Relaxed surfaces of LaGa2Mg3 (P6/mmm)

Miller indices refer to the conventional cell with roughly a = 5.9 Å, c = 4.5 Å. A slab's termination, or an adsorbate's site, needn't be the most stable one. Unless it was free, the lattice is the bulk crystal's, which may come from another functional.

A (10-10) slab (12 Ga, 6 La and 18 Mg atoms), relaxed in r2SCAN with the first 12 atoms held:
36
Lattice="6.0117 0 0 0 8.8369 0 0 0 29.5234" pbc="T T F"
Ga 0 0 13.026
Ga 0 4.418 13.026
Mg 1.503 2.209 13.894
Mg 4.509 2.209 13.894
Mg 1.503 6.628 13.894
Mg 4.509 6.628 13.894
Ga 3.006 0 14.762
Ga 3.006 4.418 14.762
La 0 0 16.497
Mg 3.006 2.209 16.497
La 0 4.418 16.497
Mg 3.006 6.628 16.497
Ga 3.669 0 8.23
Ga 2.342 4.418 8.23
Mg 1.553 1.836 8.555
Mg 4.459 2.583 8.555
Mg 4.459 6.254 8.555
Mg 1.553 7.001 8.555
Ga 5.792 0 9.599
Ga 0.22 4.418 9.599
Mg 0 2.209 11.268
Mg 0 6.628 11.268
La 2.894 0 11.398
La 3.118 4.418 11.398
Ga 2.973 0 18.066
Ga 3.039 4.418 18.066
Mg 1.488 2.218 19.058
Mg 4.523 2.2 19.058
Mg 1.488 6.619 19.058
Mg 4.523 6.637 19.058
Ga 0.019 0 20.149
Ga 5.993 4.418 20.149
La 3.026 0 21.251
La 2.985 4.418 21.251
Mg 0 2.209 21.755
Mg 0 6.628 21.755

A (10-10) slab (12 Ga, 6 La and 18 Mg atoms), relaxed in r2SCAN with the first 18 atoms held:
36
Lattice="7.4608 0 0 2.2274 7.1205 0 0 0 31.2588" pbc="T T F"
Ga 0 0 13.026
Ga 4.844 3.56 13.026
Mg 4.941 0.89 13.894
Mg 7.363 2.67 13.894
Mg 2.325 4.45 13.894
Mg 4.747 6.23 13.894
Ga 2.422 1.78 14.762
Ga 7.266 5.34 14.762
La 0 0 16.497
Mg 3.73 0 16.497
Mg 1.114 3.56 16.497
La 4.844 3.56 16.497
Ga 2.422 1.78 18.233
Ga 7.266 5.34 18.233
Mg 4.941 0.89 19.1
Mg 7.363 2.67 19.1
Mg 2.325 4.45 19.1
Mg 4.747 6.23 19.1
Ga 7.265 5.34 8.203
Mg 4.733 1.103 8.625
Mg 7.535 2.455 8.623
Mg 2.465 4.188 8.625
Mg 4.593 6.458 8.623
Ga 9.355 6.876 9.326
Ga 5.136 3.775 9.448
Mg 6.16 1.757 11.232
Mg 3.516 5.354 11.232
La 2.437 1.791 11.366
La 7.256 5.333 11.448
Ga 0.001 0.001 19.949
Ga 4.844 3.561 20.029
La 2.393 1.759 21.473
La 7.297 5.363 21.475
Mg 6.045 1.92 21.772
Mg 3.637 5.196 21.772
Ga 0.003 0.002 22.688

A (11-21) slab (20 Ga, 10 La and 30 Mg atoms), relaxed in r2SCAN with the first 14 atoms held:
60
Lattice="7.4608 0 0 -0.3894 14.9165 0 0 0 28.0664" pbc="T T F"
Mg 5.136 2.265 12.791
Mg 4.941 9.723 12.791
Mg 2.714 0.99 14.033
Ga 0.195 2.233 14.033
La 2.617 4.719 14.033
Mg 6.347 4.719 14.033
Ga 5.039 7.205 14.033
Mg 2.519 8.448 14.033
Ga 0 9.691 14.033
La 2.422 12.178 14.033
Mg 6.152 12.178 14.033
Ga 4.844 14.664 14.033
Mg 0.097 7.174 15.276
Mg -0.097 14.632 15.276
Mg 0.042 14.483 8.304
Mg 1.23 2.482 8.865
Mg 4.666 13.724 8.921
Mg 4.984 6.176 8.988
Mg 0.898 9.701 8.994
Ga -0.04 4.977 9.124
Ga 2.338 7.322 9.053
Ga 6.699 11.966 9.132
Ga 2.831 0.383 9.233
La 5.151 2.487 9.226
La 4.528 9.716 9.163
Mg 2.07 12.432 10.029
Mg 2.565 4.803 10.299
Ga 4.805 12.142 11.31
Ga 2.627 2.136 11.368
Ga 5.135 4.794 11.482
La 0.077 7.25 11.511
Ga 2.469 9.916 11.501
Mg 0.172 3.477 11.572
Mg 3.766 7.26 11.56
Mg -0.078 10.982 11.595
Mg 3.574 14.609 11.615
La -0.209 14.68 11.608
Mg 1.467 2.179 16.507
Mg 5.062 5.962 16.494
Mg 1.27 9.746 16.452
La 5.053 9.675 16.459
Mg 4.922 13.373 16.472
La 5.156 2.188 16.556
Ga 0.099 4.644 16.584
Ga 2.375 14.439 16.565
Ga 2.606 7.302 16.699
Ga 0.039 12.213 16.756
Mg 2.668 4.636 17.767
Mg 2.774 11.923 18.037
La 0.082 6.951 18.841
Ga 2.402 9.055 18.833
Ga 5.274 4.461 18.942
Ga 5.606 12.389 18.934
La 0.316 14.639 18.903
Ga 2.895 2.117 19.013
Mg 0.25 3.263 19.079
Mg 0.178 10.631 19.146
Mg 3.946 14.654 19.072
Mg 4.004 6.957 19.202
Mg 4.802 9.872 19.762

A (20-21) slab (20 Ga, 10 La and 30 Mg atoms), relaxed in r2SCAN:
60
Lattice="6.0117 0 0 0 20.513 0 0 0 26.8542" pbc="T T F"
La 0 20.144 8.282
Mg 3.006 1.763 8.804
Mg 0 11.905 8.797
Ga 0 14.574 8.843
Ga 3.006 4.455 8.884
Mg 1.475 6.833 8.934
Mg 4.537 6.833 8.934
Mg 1.507 17.046 8.933
Mg 4.504 17.046 8.933
Ga 3.006 19.506 9.078
Ga 0 9.158 9.447
La 0 3.675 10.088
La 3.006 13.98 10.208
Ga 3.006 8.51 10.61
Ga 0 18.598 10.929
Mg 1.518 0.537 11.165
Mg 4.494 0.537 11.165
Mg 1.486 10.789 11.228
Mg 4.526 10.789 11.228
Mg 0 15.879 11.224
Mg 3.006 5.78 11.276
Ga 3.006 2.971 11.417
Ga 0 13.152 11.376
La 3.006 17.843 12.292
La 0 7.562 12.437
Ga 0 2.039 13.045
Ga 3.006 12.173 13.22
Mg 1.503 4.389 13.427
Mg 4.509 4.389 13.427
Mg 3.006 9.419 13.369
Mg 1.503 14.645 13.427
Mg 4.509 14.645 13.427
Mg 0 19.872 13.485
Ga 0 17.118 13.634
Ga 3.006 6.739 13.809
La 3.006 1.216 14.417
La 0 11.448 14.562
Ga 0 5.806 15.437
Ga 3.006 16.139 15.478
Mg 0 2.997 15.578
Mg 3.006 13.412 15.63
Mg 1.52 18.502 15.627
Mg 4.492 18.502 15.627
Mg 1.488 8.241 15.689
Mg 4.523 8.241 15.689
Ga 3.006 10.693 15.925
Ga 0 0.268 16.244
La 0 15.31 16.647
La 3.006 5.102 16.766
Ga 3.006 20.133 17.408
Ga 0 9.785 17.776
Mg 1.531 1.945 17.92
Mg 4.481 1.945 17.92
Mg 1.498 12.245 17.921
Mg 4.513 12.245 17.921
Ga 0 4.323 17.971
Mg 0 7.015 18.05
Ga 3.006 14.717 18.012
Mg 3.006 17.386 18.057
La 3.006 9.147 18.572

A (10-11) slab (20 Ga, 10 La and 30 Mg atoms), relaxed in r2SCAN:
60
Lattice="6.0117 0 0 0 13.6569 0 0 0 32.4839" pbc="T T F"
Mg 3.006 1.466 7.787
Ga 3.006 3.957 8.586
Ga 0 10.532 8.794
Mg 1.514 12.967 9.339
Mg 4.498 12.967 9.339
Mg 1.5 6.212 9.413
Mg 4.512 6.212 9.413
La 0 2.92 9.55
La 3.006 9.698 9.584
Ga 0 8.426 10.452
Ga 3.006 1.484 10.645
Mg 3.006 4.362 11.308
Mg 0 11.274 11.391
Ga 0 0.409 11.5
Ga 3.006 7.151 11.585
La 0 5.782 12.806
Mg 1.494 2.333 12.892
Mg 4.517 2.333 12.892
Mg 1.516 9.146 12.859
Mg 4.496 9.146 12.859
La 3.006 12.586 12.865
Ga 3.006 4.338 14.075
Ga 0 11.119 14.09
Mg 0 0.242 14.443
Mg 3.006 7.099 14.471
Ga 0 2.983 15.183
Ga 3.006 9.83 15.193
Mg 1.503 5.163 16.242
Mg 4.509 5.163 16.242
La 0 8.582 16.226
Mg 1.503 11.991 16.242
Mg 4.509 11.991 16.242
La 3.006 1.743 16.258
Ga 0 0.496 17.291
Ga 3.006 7.342 17.301
Mg 0 3.227 18.013
Mg 3.006 10.084 18.041
Ga 0 5.988 18.409
Ga 3.006 12.863 18.394
Mg 1.49 1.18 19.625
Mg 4.522 1.18 19.625
Mg 1.511 7.992 19.592
Mg 4.5 7.992 19.592
La 0 11.397 19.619
La 3.006 4.544 19.678
Ga 0 3.175 20.899
Ga 3.006 9.916 20.984
Mg 3.006 12.708 21.093
Mg 0 5.964 21.176
Ga 0 8.842 21.839
Ga 3.006 1.9 22.031
La 0 0.627 22.9
La 3.006 7.406 22.934
Mg 1.506 4.114 23.071
Mg 4.506 4.114 23.071
Mg 1.492 11.015 23.145
Mg 4.52 11.015 23.145
Ga 3.006 13.451 23.69
Ga 0 6.369 23.898
Mg 0 8.859 24.697

A (30-31) slab (14 Ga, 7 La and 21 Mg atoms), relaxed in r2SCAN with the first 13 atoms held:
42
Lattice="6.0117 0 0 3.0058 14.2411 0 0 0 26.9471" pbc="T T F"
Mg 3.006 10.281 11.858
Ga 6.012 2.844 12.666
Mg 1.503 5.217 12.666
Mg 4.509 5.217 12.666
Ga 3.006 7.591 12.666
La 6.012 12.338 12.666
Mg 6.012 0.153 13.474
La 3.006 2.209 14.281
Ga 6.012 6.956 14.281
Mg 4.509 9.33 14.281
Mg 7.515 9.33 14.281
Ga 3.006 11.703 14.281
Mg 6.012 4.266 15.089
La 2.988 14.135 8.306
Mg 2.993 1.967 8.583
Ga 5.988 13.523 9.234
Mg 4.504 11.103 9.404
Mg 7.498 11.106 9.415
La 5.997 3.876 9.736
Ga 2.991 8.707 9.65
Mg 3.001 6.133 10.133
Ga 2.993 3.52 10.856
Mg 1.518 1.066 11.093
Mg 4.476 1.063 11.091
La 5.999 8.188 11.105
Ga 3.005 12.879 11.109
La 3.051 6.372 15.702
Mg 7.471 13.343 15.824
Ga 5.759 1.605 15.992
Mg 4.485 13.588 16.002
Ga 5.887 11.048 16.064
Mg 6.039 8.313 16.628
Ga 3.439 1.02 17.44
La 2.942 10.45 17.416
Mg 1.483 3.062 17.571
Ga 6.168 5.704 17.588
Mg 4.396 3.592 17.695
Mg 6.059 12.668 18.45
Ga 2.416 5.361 18.772
Ga 5.835 10.018 18.776
Mg 4.361 7.453 18.944
Mg 7.417 7.806 19.225

A (11-20) slab (20 Ga, 10 La and 30 Mg atoms), relaxed in r2SCAN:
60
Lattice="8.8369 0 0 0 10.4126 0 0 0 30.6692" pbc="T T F"
Mg 2.209 2.117 8.012
Mg 2.209 8.295 8.012
Mg 2.209 5.206 9.278
Ga 0.033 3.324 9.385
Ga 4.385 3.324 9.385
Mg 6.628 5.206 9.414
Ga 0.033 7.089 9.385
Ga 4.385 7.089 9.385
La 0.049 0 9.661
La 4.37 0 9.661
Mg 6.628 2.554 10.744
Mg 6.628 7.858 10.744
Mg 2.209 2.632 10.942
Mg 2.209 7.781 10.942
La 0 5.206 12.248
La 4.419 5.206 12.248
Mg 2.209 0 12.436
Mg 6.628 0 12.379
Ga 4.429 1.834 12.373
Ga 8.827 1.834 12.373
Ga 4.429 8.579 12.373
Ga 8.827 8.579 12.373
Mg 6.628 2.662 13.809
Mg 6.628 7.751 13.809
Mg 2.209 2.623 13.887
Mg 2.209 7.79 13.887
La 0 0 15.335
La 4.418 0 15.335
Ga 0 3.531 15.335
Ga 4.418 3.531 15.335
Mg 2.209 5.206 15.335
Mg 6.628 5.206 15.334
Ga 0 6.881 15.335
Ga 4.418 6.881 15.335
Mg 6.628 2.623 16.782
Mg 6.628 7.79 16.782
Mg 2.209 2.662 16.86
Mg 2.209 7.751 16.86
Mg 6.628 0 18.234
Mg 2.209 0 18.29
Ga 0.01 1.834 18.296
Ga 4.408 1.834 18.296
Ga 0.01 8.579 18.296
Ga 4.408 8.579 18.296
La 0 5.206 18.421
La 4.418 5.206 18.421
Mg 6.628 2.632 19.727
Mg 6.628 7.781 19.727
Mg 2.209 2.554 19.926
Mg 2.209 7.858 19.926
La 4.467 0 21.009
La 8.788 0 21.009
Ga 4.452 3.324 21.284
Ga 8.803 3.324 21.284
Mg 2.209 5.206 21.255
Ga 4.452 7.089 21.284
Ga 8.803 7.089 21.284
Mg 6.628 5.206 21.391
Mg 6.628 2.117 22.657
Mg 6.628 8.295 22.657

A (21-32) slab (14 Ga, 7 La and 21 Mg atoms), relaxed in r2SCAN with the first 14 atoms held:
42
Lattice="7.4608 0 0 2.2274 12.6144 0 0 0 25.9259" pbc="T T F"
La 4.649 9.322 11.494
Mg 8.38 9.322 11.494
Ga 7.071 11.759 11.983
Mg 2.325 0.363 12.228
Mg 7.169 6.671 12.228
Ga 7.266 1.582 12.473
La 2.227 4.019 12.963
Mg 5.958 4.019 12.963
Ga 4.649 6.457 13.453
Mg 4.747 1.368 13.698
Mg 2.13 7.675 13.698
Ga 7.071 8.894 13.943
La 2.033 11.331 14.432
Mg 5.763 11.331 14.432
Mg 7.385 3.617 7.785
Ga 5.07 4.84 8.215
Mg 3.719 7.278 8.438
La 7.407 7.074 8.721
Ga 2.189 9.383 9.087
Mg 2.43 4.59 9.214
Mg 7.201 10.757 9.16
Ga 5.014 12.122 9.715
Mg 1.234 1.919 9.948
La 4.882 2.039 10.042
Ga 7.311 4.324 10.54
Mg 2.246 11.853 10.625
Mg 4.748 5.675 10.809
Ga 2.261 6.944 10.934
Ga 2.28 1.057 15.12
Mg 7.239 2.274 15.065
Mg 4.369 8.816 15.384
Ga 4.742 3.598 15.646
La 7.037 5.961 15.839
Mg 3.276 6.043 15.922
Ga 1.585 8.296 16.243
Mg 2.068 3.439 16.647
Mg 6.897 9.799 16.762
Ga 4.66 11.425 16.883
La 4.723 0.853 17.289
Mg 0.786 0.844 17.571
Ga 6.824 3.269 17.558
Mg 2.219 10.548 17.639

A (21-31) slab (24 Ga, 12 La and 36 Mg atoms), relaxed in r2SCAN with the first 26 atoms held:
72
Lattice="10.6879 0 0 -3.925 14.3961 0 0 0 26.4255" pbc="T T F"
Mg 5.48 1.191 11.415
Mg 3.517 8.389 11.415
Ga 3.653 3.305 11.715
Ga 1.691 10.503 11.715
La 1.963 0.333 12.314
Mg 0.981 3.932 12.314
Mg 6.325 3.932 12.314
La 0 7.531 12.314
Mg -0.981 11.13 12.314
Mg 4.363 11.13 12.314
Ga 8.997 4.56 12.913
Ga 7.035 11.758 12.913
Mg 7.171 6.673 13.213
Mg 5.208 13.871 13.213
Ga 7.306 1.589 13.512
Ga 5.344 8.787 13.512
Mg 4.634 2.216 14.112
Mg 9.978 2.216 14.112
La 3.653 5.815 14.112
Mg 2.672 9.414 14.112
Mg 8.016 9.414 14.112
La 1.691 13.013 14.112
Ga 1.963 2.844 14.711
Ga 0 10.042 14.711
Mg 0.136 4.957 15.01
Mg -1.827 12.155 15.01
Mg 6.666 11.647 8.011
Ga 4.913 13.87 8.298
Ga 6.734 6.785 8.494
Mg 6.284 0.349 8.617
Mg 4.227 7.617 8.586
Mg 0.974 0.182 8.891
La 5.287 3.918 8.869
La 3.31 11.116 8.903
Mg -1.088 7.343 9.002
Ga 3.68 1.211 9.352
Ga 1.653 8.374 9.414
Mg 1.711 3.018 9.53
Mg -0.282 10.202 9.509
Ga -2.117 12.135 9.993
Ga -0.193 4.9 10.095
Mg 2.517 5.758 10.397
Mg 0.554 12.961 10.399
Mg 7.957 5.509 10.513
La 8.953 1.983 10.568
La 6.986 9.269 10.641
Mg 6.027 12.874 10.614
Ga 5.294 6.307 11.019
Ga 3.341 13.502 11.013
Ga -1.65 7.042 15.413
Ga -3.603 14.237 15.407
Mg 6.352 7.67 15.812
La 5.393 11.276 15.784
Mg 8.346 0.64 15.912
La 7.35 4.165 15.857
Mg 3.099 0.391 16.028
Mg 1.136 7.584 16.027
Ga 5.809 1.248 16.33
Ga 3.807 8.409 16.432
Mg 3.905 3.131 16.895
Mg 1.973 10.343 16.916
Ga 0.038 12.17 17.011
Ga 1.936 4.937 17.073
Mg 2.779 13.201 17.423
Mg 4.641 5.967 17.534
La -1.619 9.428 17.523
La 0.329 2.231 17.556
Mg -0.668 5.799 17.808
Mg -2.536 12.927 17.84
Ga 5.645 13.76 17.931
Ga 7.465 6.674 18.127
Mg 5.712 8.898 18.414
